Relaxed point defects in Hf5Ti2N8 (C2/m)

Each is one defect in a periodic cell, named by the atoms that it adds and removes. Nearby atoms may have rearranged, and its site needn't be the most stable one. Unless it was free, the lattice is the bulk crystal's, which may come from another functional.

One interstitial He atom (HeHf5N8Ti2), relaxed in r2SCAN with the lattice free:
16
Lattice="-5.4392 -3.1336 -0.011 -10.8782 -0.0002 -0.0221 -9.0757 -0.0001 -5.1455" pbc="T T T"
Hf -20.008 -3.048 -5.134
He -14.571 -3.048 -5.12
Hf -17.289 -1.481 -5.128
Hf -11.85 -1.481 -5.117
N -21.827 -3.048 -3.846
N -16.492 -3.048 -3.752
N -19.038 -1.567 -3.753
N -13.598 -1.395 -3.741
Ti -12.778 -3.049 -2.684
Hf -15.47 -1.529 -2.561
Hf -10.031 -1.434 -2.55
Ti -18.164 -3.048 -2.438
N -14.449 -3.048 -1.369
N -11.903 -1.567 -1.369
N -6.464 -1.395 -1.358
N -9.114 -3.048 -1.275
